Relaxed structures: amorphous Sb25Ge11Se35Te29

A learned potential made each cell by melting and quenching, and DFT then relaxed it at 0 K.

A cell of the glass, with its volume free (Ge11Sb24Se34Te28), relaxed in r2SCAN+rVV10:
97
Lattice="14.8124 0 0 0 14.8124 0 0 0 14.8124" pbc="T T T"
Te 5.793 1.866 0.48
Sb 9.545 2.701 0.708
Se 13.001 13.467 0.727
Se 11.171 6.907 0.816
Se 5.895 10.953 0.803
Sb 3.889 5.582 1.139
Se 13.976 9.889 1.194
Ge 13.555 0.878 1.301
Se 1.125 1.127 1.279
Sb 11.954 3.967 1.694
Te 0.386 5.138 1.653
Te 2.144 12.701 1.747
Te 9.161 14.437 1.704
Ge 14.32 12.046 2.075
Te 7.858 4.488 2.247
Sb 9.332 7.073 2.653
Ge 5.214 9.799 2.782
Se 3.752 2.998 2.931
Te 10.147 12.029 2.959
Te 5.347 7.22 3.059
Te 2.65 10.299 3.174
Se 5.4 13.756 3.231
Se 12.746 1.887 3.283
Sb 1.04 2.961 3.283
Sb 7.25 0.791 3.399
Sb 14.134 6.733 4.045
Te 11.09 5.407 4.145
Te 10.706 9.379 4.392
Te 7.197 10.277 4.394
Se 13.656 12.236 4.353
Te 1.728 14.53 4.794
Se 1.891 7.04 5.101
Sb 10.655 13.762 5.078
Sb 4.633 3.688 5.309
Ge 4.273 14.313 5.25
Se 8.367 0.036 5.658
Se 13.901 4.798 5.749
Se 7.843 6.972 6.024
Te 13.044 9.075 5.957
Sb 0.913 12.096 5.999
Se 5.335 1.349 6.324
Sb 5.644 8.397 6.291
Se 2.39 3.266 6.484
Ge 1.262 5.352 6.569
Se 10.217 11.756 6.786
Sb 6.971 12.063 6.809
Se 4.361 12.534 6.809
Se 11.034 1.797 7.259
Sb 10.067 4.239 7.362
Te 12.09 7.42 7.939
Te 13.975 13.319 7.866
Se 7.598 3.542 7.986
Ge 7.102 5.859 8.011
Se 4.823 6.312 7.959
Sb 9.63 8.876 8.126
Se 6.526 9.934 8.268
Se 14.597 2.378 8.381
Se 1.112 6.063 8.846
Ge 12.355 2.447 9.134
Sb 10.395 13.014 9.052
Te 0.658 9.702 9.288
Te 7.57 13.492 9.554
Se 11.307 4.516 9.683
Ge 0.844 3.92 9.869
Te 8.642 6.87 9.891
Se 2.886 2.688 10.014
Te 2.972 13.234 10.161
Sb 0.287 12.326 10.251
Te 10.479 10.536 10.391
Te 3.148 9.562 10.605
Se 11.871 1.103 11.008
Sb 9.503 2.282 11.148
Se 6.062 2.029 11.223
Te 5.299 5.92 11.499
Ge 4.242 3.556 11.731
Se 14.299 4.523 11.672
Te 6.328 9.796 11.701
Sb 2.727 7.044 11.827
Sb 7.954 12.177 12.074
Te 0.175 0.441 12.274
Te 13.118 7.945 12.731
Sb 2.792 14.4 12.727
Se 9.048 0.377 12.916
Se 5.839 13.384 13.131
Ge 6.697 0.779 13.178
Te 9.864 4.296 13.15
Sb 10.246 7.947 13.413
Sb 0.308 2.926 13.631
Se 2.975 3.682 13.702
Sb 12.882 10.544 13.685
Te 2.143 11.842 13.865
Ge 5.908 9.092 14.145
Se 12.467 2.019 14.357
Te 3.421 8.091 14.437
Se 10.344 10.379 14.372
Sb 6.397 4.798 14.583
Se 7.527 7.501 14.747

A cell of the glass, with its volume free (Ge11Sb26Se36Te30), relaxed in r2SCAN+rVV10:
103
Lattice="14.865 0 0 0 14.865 0 0 0 14.865" pbc="T T T"
Sb 8.684 0.448 0.05
Sb 13.139 14.486 0.481
Te 14.303 2.161 0.8
Se 12.328 10.786 0.772
Se 7.539 2.687 0.906
Sb 3.643 10.185 0.881
Te 11.016 4.641 0.998
Te 7.463 6.787 1.033
Se 6.77 13.875 1.191
Sb 9.972 8.066 1.252
Te 8.638 10.718 1.498
Te 3.532 1.007 1.826
Te 4.097 7.519 1.847
Sb 4.021 3.871 1.853
Se 1.058 10.142 1.927
Te 10.655 0.177 2.111
Sb 1.314 7.248 2.153
Se 0.079 13.561 2.178
Se 1.605 4.503 2.338
Ge 1 0.892 2.42
Sb 9.205 3.466 2.86
Se 12.91 7.831 3.067
Se 7.752 5.658 3.307
Se 4.847 11.609 3.304
Sb 10.66 11.87 3.287
Ge 7.1 10.921 3.624
Te 11.017 9.218 4.742
Te 8.387 12.929 4.664
Te 6.755 1.613 4.784
Sb 13.835 6.22 4.803
Se 1.477 7.697 4.803
Se 6.791 8.878 4.781
Te 0.566 1.672 4.9
Se 13.022 13.104 5.114
Te 4.685 3.607 5.226
Te 11.334 4.554 5.235
Sb 4.243 9.724 5.202
Se 1.749 11.634 5.177
Sb 14.114 10.661 5.44
Te 10.742 0.735 5.848
Ge 2.681 5.745 5.789
Ge 2.946 1.735 5.947
Te 4.262 14.377 5.894
Se 13.198 7.794 6.811
Te 9.32 10.284 6.945
Sb 12.528 2.536 7.042
Te 8.07 5.746 6.97
Se 4.524 6.991 6.977
Sb 1.863 13.362 7.083
Sb 8.23 1.822 7.2
Te 5.425 11.251 7.313
Sb 11.988 13.082 7.479
Se 1.115 5.124 7.602
Sb 10.725 5.84 7.862
Se 13.73 11.014 7.977
Sb 7.537 8.326 8.058
Se 2.255 1.933 8.236
Ge 0.075 7.13 8.313
Te 7.755 14.071 8.29
Se 1.617 8.927 8.642
Se 3.398 12.017 8.762
Te 13.655 0.131 8.874
Te 5.867 3.172 8.908
Ge 3.544 7.58 9.059
Te 10.686 3.16 9.199
Sb 4.338 0.783 9.328
Sb 10.735 10.253 9.526
Se 9.642 14.452 10.045
Te 9.551 7.687 10.06
Se 13.49 6.866 10.167
Se 5.078 8.804 10.386
Se 3.147 5.694 10.473
Se 8.364 10.795 10.65
Te 14.83 3.211 10.821
Te 1.109 12.1 10.887
Ge 6.601 3.402 11.422
Ge 12.297 3.448 11.363
Sb 12.679 13.954 11.374
Se 3.136 1.562 11.54
Se 6.979 5.778 11.502
Ge 8.682 12.912 11.605
Se 12.745 10.526 11.826
Se 8.743 2.549 11.966
Sb 0.475 7.189 12.007
Sb 3.672 11.292 12.098
Se 6.557 13.903 12.093
Sb 4.707 6.867 12.253
Te 11.402 5.648 12.416
Te 0.347 14.161 12.577
Te 11.717 1.35 12.855
Te 0.347 4.59 13.127
Sb 5.013 2.141 13.211
Se 2.525 9.32 13.416
Ge 11.222 10.549 13.549
Se 9.809 8.594 13.554
Se 10.028 12.715 13.562
Sb 9.009 4.615 13.807
Te 6.213 10.258 13.893
Se 3.949 4.324 14.019
Ge 5.898 12.816 14.133
Se 3.514 13.085 14.063
Se 14.051 7.779 14.207
Sb 14.795 10.279 14.366

A cell of the glass, with its volume free (Ge11Sb24Se34Te28), relaxed in r2SCAN+rVV10:
97
Lattice="14.732 0 0 0 14.732 0 0 0 14.732" pbc="T T T"
Se 1.56 8.843 0.02
Ge 0.978 6.547 0.121
Se 10.985 10.378 0.053
Se 5.419 10.047 0.191
Sb 8.513 4.053 0.536
Sb 4.406 4.763 0.722
Te 7.174 1.523 0.797
Te 13.281 6.72 0.982
Se 11.159 14.172 0.994
Sb 14.027 9.438 1.352
Se 2.711 2.005 1.594
Se 2.125 5.407 1.866
Sb 4.344 0.015 2.087
Sb 0.256 0.664 2.314
Te 6.206 6.519 2.281
Ge 6.519 10.519 2.262
Se 13.749 2.983 2.354
Se 7.182 12.805 2.381
Se 8.436 9.117 2.534
Sb 10.318 10.962 2.525
Se 2.462 12.975 2.738
Te 12.764 13.234 2.826
Sb 3.37 8.268 3.176
Se 10.381 3.657 3.309
Se 1.123 9.831 3.366
Sb 11.19 6.74 3.505
Se 11.937 9.29 3.827
Te 5.002 10.307 4.397
Te 6.731 3.474 4.55
Te 9.474 0.132 4.571
Se 4.602 0.594 4.621
Sb 12.581 3.08 4.649
Ge 2.56 14.123 4.839
Se 0.623 0.741 4.91
Sb 8.103 12.415 4.92
Ge 9.015 4.511 5.137
Se 9.165 6.857 5.177
Te 13.153 5.778 5.326
Se 13.792 11.745 5.355
Sb 14.603 9.043 5.6
Te 2.364 7.251 5.679
Sb 4.872 4.535 6.629
Ge 4.261 8.94 6.837
Sb 8.308 1.395 6.894
Te 6.16 7.008 6.861
Sb 11.717 13.81 6.864
Se 9.968 3.507 7.027
Te 10.483 11.226 6.985
Te 2.782 12.784 7.037
Te 6.542 13.317 7.143
Ge 0.265 12.197 7.321
Te 0.269 2.594 7.833
Se 7.555 9.608 8.042
Se 0.524 9.946 8.107
Se 11.968 7.664 8.464
Te 4.335 1.367 8.623
Se 13.592 13.463 8.761
Te 10.14 0.315 8.859
Te 6.207 3.383 8.875
Te 0.78 6.4 8.852
Sb 8.429 11.924 8.929
Te 3.401 5.492 9.241
Se 3.74 9.614 9.217
Sb 12.434 10.09 9.374
Sb 2.248 2.874 9.845
Te 13.281 3.143 9.904
Se 8.369 6.35 9.878
Sb 6.069 8.93 10.101
Ge 10.438 7.498 10.264
Te 1.498 14.661 10.867
Te 10.081 9.931 11.101
Sb 4.514 12.688 11.14
Sb 1.539 7.785 11.217
Se 7.54 0.505 11.396
Se 6.614 11.181 11.413
Sb 0.338 11.773 11.631
Sb 13.624 0.905 11.658
Te 13.774 9.055 11.865
Se 10.929 13.074 11.997
Se 10.782 2.433 12.17
Ge 8.71 6.087 12.23
Se 11.107 6.176 12.167
Te 4.107 2.72 12.64
Te 0.912 5.358 12.563
Te 2.851 10.961 12.623
Se 7.554 4.148 12.869
Sb 9.535 0.3 13.083
Ge 6.01 0.99 13.19
Se 4.418 6.591 13.519
Se 8.22 7.972 13.618
Se 4.903 13.64 13.601
Sb 2.18 0.777 13.673
Se 14.687 2.158 13.716
Ge 11.841 12.526 14.158
Te 14.474 12.534 14.294
Te 11.165 3.208 14.58
Ge 6.088 7.767 14.718

A cell of the glass, with its volume free (Ge11Sb26Se36Te30), relaxed in r2SCAN+rVV10:
103
Lattice="15.0498 0 0 0 15.0498 0 0 0 15.0498" pbc="T T T"
Se 2.802 3.005 0.096
Se 10.124 4.247 0.155
Ge 10.532 6.623 0.444
Sb 8.216 10.155 0.503
Sb 6.102 1.373 0.612
Se 8.662 0.941 0.874
Ge 1.684 4.96 0.867
Ge 14.283 6.739 0.852
Sb 4.903 12.668 0.997
Se 11.374 10.281 1.233
Se 14.482 4.36 1.324
Sb 4.531 8.549 1.614
Te 6.371 3.92 1.746
Sb 11.405 12.865 1.678
Te 2.528 11.459 1.932
Se 6.649 7.082 2.244
Te 11.841 1.187 2.371
Se 1.174 0.354 2.712
Sb 9.31 2.664 2.749
Se 10.768 6.955 2.699
Te 14.703 8.461 2.716
Te 8.785 13.046 2.825
Te 2.864 5.854 2.987
Te 5.081 14.423 3.362
Sb 4.024 3.29 3.479
Sb 12.119 9.409 3.589
Te 5.354 10.35 3.64
Te 7.79 8.871 3.737
Sb 2.493 13.478 3.971
Se 12.977 4.376 4.335
Te 13.74 11.842 4.415
Ge 12.966 1.994 4.563
Ge 0.305 1.338 4.693
Se 8.16 1.379 4.788
Te 9.451 11.469 4.982
Se 9.403 4.985 5.31
Se 1.67 9.77 5.298
Te 5.493 4.798 5.432
Te 1.787 3.273 5.683
Sb 0.605 5.927 5.715
Ge 7.738 3.401 5.906
Se 12.102 7.204 6.257
Se 4.599 1.04 6.395
Te 10.607 13.663 6.444
Sb 9.467 7.558 6.496
Se 12.014 1.567 6.64
Se 0.417 14.934 6.598
Sb 11.929 4.503 6.681
Sb 3.543 8.93 6.869
Se 2.868 6.332 6.965
Te 13.318 11.188 7.038
Se 6.586 7.544 7.143
Sb 0.001 8.946 7.226
Ge 2.661 0.066 7.43
Se 6.28 11.187 7.534
Se 3.059 12.793 7.538
Sb 4.738 3.285 7.802
Se 14.607 4.681 7.839
Se 7.322 3.031 8.214
Se 9.989 10.07 8.175
Te 8.691 14.579 8.183
Sb 5.316 13.31 8.69
Se 9.626 6.502 8.971
Te 2.003 9.512 9.183
Ge 7.927 10.755 9.195
Ge 7.304 7.205 9.295
Se 2.792 1.082 9.593
Sb 12.899 5.726 9.569
Sb 0.205 1.235 9.937
Te 13.293 8.456 9.939
Se 0.031 13.701 9.966
Ge 10.535 8.665 10.24
Se 6.219 5.471 10.487
Sb 8.972 12.841 10.511
Se 7.172 9.075 10.757
Sb 12.664 13.646 10.87
Te 11.789 2.146 11.113
Te 4.682 12.092 11.178
Se 14.493 4.941 11.437
Se 2.868 4.714 11.615
Se 12.904 11.198 11.571
Sb 4.344 6.868 11.687
Te 9.104 1.888 11.798
Se 10.713 5.623 11.891
Te 6.787 13.638 12.141
Te 0.476 1.462 12.755
Te 5.845 2.205 12.829
Sb 1.903 13.359 12.839
Sb 8.634 4.412 12.995
Sb 12.62 4.241 13.083
Te 1.902 10.472 13.094
Sb 12.986 0.191 13.282
Te 9.834 10.828 13.315
Ge 4.172 4.059 13.483
Sb 14.244 10.582 13.781
Te 8.743 7.808 14.017
Se 5.07 6.167 14.123
Te 10.296 13.49 14.121
Se 12.606 7.051 14.247
Te 5.566 9.925 14.342
Se 3.676 14.387 14.472
Se 1.262 6.863 14.573
Te 14.679 13.19 14.771

A cell of the glass, with its volume free (Ge11Sb24Se34Te28), relaxed in r2SCAN+rVV10:
97
Lattice="14.6213 0 0 0 14.6213 0 0 0 14.6213" pbc="T T T"
Te 11.603 13.83 0.681
Te 12.884 8.86 0.8
Ge 1.835 12.157 1.136
Sb 13.52 1.277 1.282
Se 13.589 4.906 1.342
Sb 6.297 12.939 1.446
Se 2.784 5.078 1.516
Sb 0.528 7.286 1.649
Se 9.998 4.572 1.696
Se 6.112 10.347 1.651
Se 6.126 3.671 1.832
Te 2.515 9.573 1.896
Sb 3.09 1.058 1.975
Sb 5.243 6.112 2.211
Se 8.666 1.11 2.562
Se 14.173 12.434 2.706
Ge 8.238 3.436 2.81
Te 8.019 7.8 2.947
Ge 12.977 10.362 2.885
Se 10.622 10.641 2.911
Se 3.034 13.307 3.071
Ge 13.15 4.866 3.638
Ge 2.234 4.371 3.714
Ge 9.664 5.9 3.652
Se 1.547 2.101 3.801
Se 12.24 2.71 4.069
Se 7.889 12.626 4.067
Sb 10.521 12.756 4.36
Se 11.744 6.644 4.492
Ge 7.706 0.334 4.587
Se 5.563 1.273 4.799
Se 0.492 5.586 4.821
Sb 3.855 7.861 4.768
Se 4.163 4.98 4.942
Se 8.527 4.259 5.013
Sb 0.884 11.863 5.129
Te 13.898 9.543 5.16
Se 3.49 10.692 5.166
Te 6.669 8.131 5.529
Se 9.008 0.698 6.578
Sb 12.311 2.062 6.626
Se 2.736 14.517 6.59
Te 10.154 11.278 6.747
Te 13.377 14.043 6.786
Se 6.237 12.668 7.106
Se 2.76 7.684 7.195
Sb 4.985 0.89 7.375
Te 0.235 3.026 7.488
Ge 8.555 13.154 7.548
Te 3.661 3.713 7.634
Sb 3.362 10.202 7.715
Se 13.062 7.15 8.084
Te 6.263 5.039 8.16
Te 0.776 11.275 8.178
Te 9.75 5.372 8.319
Sb 0.987 0.425 8.461
Te 5.773 7.927 8.476
Te 8.108 9.248 9.197
Sb 0.425 8.29 9.379
Sb 6.26 11.607 9.592
Te 11.071 1.712 9.809
Sb 11.042 7.49 9.756
Sb 13.192 4.095 9.981
Se 6.977 2.397 10.103
Te 3.056 2.456 10.098
Se 0.814 5.706 10.138
Te 8.597 13.205 10.141
Sb 12.432 11.412 10.164
Te 4.314 13.853 10.542
Sb 9.38 3.967 10.934
Sb 5.513 4.396 11.104
Se 3.723 7.249 11.254
Se 13.464 9.246 11.262
Se 7.54 6.071 11.549
Te 13.761 13.566 11.452
Te 0.124 2.61 11.89
Te 11.621 5.759 11.984
Sb 6.592 0.787 12.212
Te 1.878 10.86 12.16
Sb 2.243 5.398 12.286
Se 5.754 10.182 12.339
Sb 10.914 0.398 12.422
Ge 4.148 12.05 12.389
Te 10.876 11.087 12.516
Te 4.853 2.573 13.385
Te 12.419 2.59 13.534
Te 8.911 2.163 13.595
Se 0.874 7.322 13.601
Sb 3.249 8.743 13.578
Se 8.831 8.584 13.941
Sb 13.218 11.967 13.859
Ge 7.796 6.237 14.075
Ge 7.314 10.312 14.228
Se 5.36 6.682 14.3
Se 8.181 12.55 14.257
Se 4.228 13.283 14.399
Te 1.197 0.532 14.489

A cell of the glass, with its volume free (Ge11Sb26Se36Te30), relaxed in r2SCAN+rVV10:
103
Lattice="14.9843 0 0 0 14.9843 0 0 0 14.9843" pbc="T T T"
Te 10.066 2.982 0.441
Se 3.314 12.116 0.403
Se 13.742 0.986 0.524
Te 13.56 4.525 0.564
Te 6.913 0.397 0.829
Te 8.71 10.199 0.867
Te 13.22 11.93 0.86
Ge 3.851 3.822 1.022
Sb 0.383 14.028 0.999
Se 2.298 5.6 1.284
Se 7.612 6.206 1.605
Se 11.229 6.78 1.563
Se 0.699 9.094 1.571
Te 4.819 8.49 1.724
Te 10.5 14.451 2.237
Sb 7.222 2.925 2.275
Sb 2.82 10.448 2.326
Sb 9.207 8.036 2.699
Sb 0.33 4.693 2.753
Se 4.727 3.351 3.137
Te 0.992 1.93 3.239
Sb 13.174 1.841 3.615
Se 7.459 12.251 3.626
Se 10.945 10.602 3.715
Se 4.218 14.072 3.676
Ge 0.256 8.627 3.849
Te 12.692 14.058 3.879
Se 13.304 7.374 4.046
Te 10.159 4.336 4.216
Te 7.616 1.013 4.341
Sb 6.694 9.291 4.457
Se 6.163 6.766 4.958
Te 2.333 7.597 5.036
Se 14.616 10.727 4.986
Ge 5.561 12.631 5
Sb 9.502 12.001 5.384
Se 4.553 10.532 5.476
Sb 4.647 0.838 5.638
Sb 12.34 9.368 5.787
Ge 9.045 2.62 5.851
Se 2.392 3.779 5.869
Te 10.416 6.359 6.066
Se 13.742 2.573 6.162
Te 1.862 14.949 6.418
Sb 0.634 5.837 6.535
Se 10.257 0.777 6.802
Te 8.194 9.968 6.903
Ge 1.207 10.092 6.988
Se 5.837 13.912 7.001
Sb 7.733 6.617 7.052
Sb 13.778 13.38 7.105
Sb 4.148 4.752 7.545
Se 11.902 11.622 7.473
Te 7.575 3.78 7.616
Ge 12.177 1.768 7.75
Te 14.383 8.326 7.879
Sb 1.604 2.016 8.4
Se 4.194 2.366 8.623
Se 0.308 11.937 8.729
Sb 2.66 13.266 8.683
Se 13.265 0.087 9.038
Se 11.645 3.746 8.982
Te 1.996 5.917 9.006
Te 5.011 9.004 9.057
Te 10.769 9.016 9.194
Te 9.667 13.069 9.254
Te 9.403 6.773 10.029
Te 7.692 14.797 10.099
Se 1.963 0.115 10.291
Se 5.54 5.197 10.458
Sb 2.665 9.329 10.634
Sb 13.979 5.248 10.768
Te 13.106 8.6 10.76
Ge 5.606 7.525 11.134
Ge 10.857 3.3 11.238
Se 8.576 3.86 11.393
Se 7.637 10.335 11.459
Sb 10.157 11.407 11.542
Se 3.501 11.752 11.463
Se 14.91 2.908 11.608
Se 11.326 1.037 11.8
Te 5.39 1.528 11.756
Se 12.891 12.681 11.854
Ge 9.038 0.418 12.224
Sb 3.943 3.989 12.159
Sb 8.004 7.966 12.293
Se 11.965 4.993 12.466
Se 0.369 6.552 12.558
Se 3.737 7.964 12.578
Te 11.948 8.885 13.33
Se 0.655 10.042 13.278
Ge 2.045 11.952 13.342
Ge 13.42 11.03 13.369
Se 0.898 14.022 13.412
Sb 7.85 2.415 13.559
Te 8.996 13.152 13.556
Sb 0.773 4.262 13.694
Sb 4.76 14.964 13.995
Te 5.459 5.021 14.313
Te 6.281 9.639 14.628
Sb 11.853 14.203 14.661
Te 2.716 1.732 14.845
Sb 9.527 5.729 14.857
